Relaxed structures: Fm-3m Cu(100) on Pnna GeAsSe(001)

8 cells of Cu(100) on 1 of GeAsSe(001), with [011] along [100]; the film is strained by +0.9% and +0.9% in the plane and −1.2% along its normal. The learned potential PET-MAD placed the film on the substrate, for up to three pairs of terminations. DFT then relaxed up to 6 Å on each side of the interface, with the rest of the substrate held and the rest of the film rigid, and the same atoms of each slab alone.

The strained slab of Fm-3m Cu(100) alone (Cu56), relaxed in r2SCAN+rVV10:
56
Lattice="5.0911 0 0 0 10.1889 0 0 0 24" pbc="T T F"
Cu 1.286 0.007 6.777
Cu 3.832 0.007 6.776
Cu 1.287 2.555 6.777
Cu 3.832 2.555 6.776
Cu 1.287 5.101 6.776
Cu 3.833 5.102 6.776
Cu 1.287 7.649 6.776
Cu 3.833 7.649 6.776
Cu 0.013 1.281 8.482
Cu 2.559 1.28 8.482
Cu 0.014 3.828 8.482
Cu 2.56 3.828 8.483
Cu 0.015 6.375 8.482
Cu 2.56 6.375 8.482
Cu 0.014 8.922 8.482
Cu 2.559 8.922 8.482
Cu 1.287 0.007 10.248
Cu 3.833 0.006 10.248
Cu 1.287 2.554 10.248
Cu 3.833 2.553 10.248
Cu 1.287 5.102 10.249
Cu 3.833 5.101 10.248
Cu 1.287 7.649 10.249
Cu 3.833 7.648 10.248
Cu 0.015 1.28 12.001
Cu 2.56 1.28 12.001
Cu 0.015 3.827 12.001
Cu 2.56 3.827 12.001
Cu 0.015 6.374 12.001
Cu 2.56 6.374 12.001
Cu 0.015 8.921 12.001
Cu 2.56 8.921 12.001
Cu 1.288 0.007 13.731
Cu 3.833 0.007 13.731
Cu 1.288 2.554 13.731
Cu 3.833 2.554 13.731
Cu 1.288 5.101 13.731
Cu 3.833 5.101 13.731
Cu 1.288 7.648 13.731
Cu 3.833 7.648 13.731
Cu 0.014 1.278 15.489
Cu 2.559 1.278 15.489
Cu 0.014 3.825 15.489
Cu 2.559 3.825 15.489
Cu 0.014 6.373 15.489
Cu 2.559 6.373 15.489
Cu 0.014 8.92 15.489
Cu 2.559 8.92 15.489
Cu 1.287 0.005 17.184
Cu 3.833 0.005 17.184
Cu 1.287 2.552 17.184
Cu 3.833 2.552 17.184
Cu 1.287 5.099 17.184
Cu 3.833 5.099 17.184
Cu 1.287 7.646 17.184
Cu 3.833 7.646 17.184
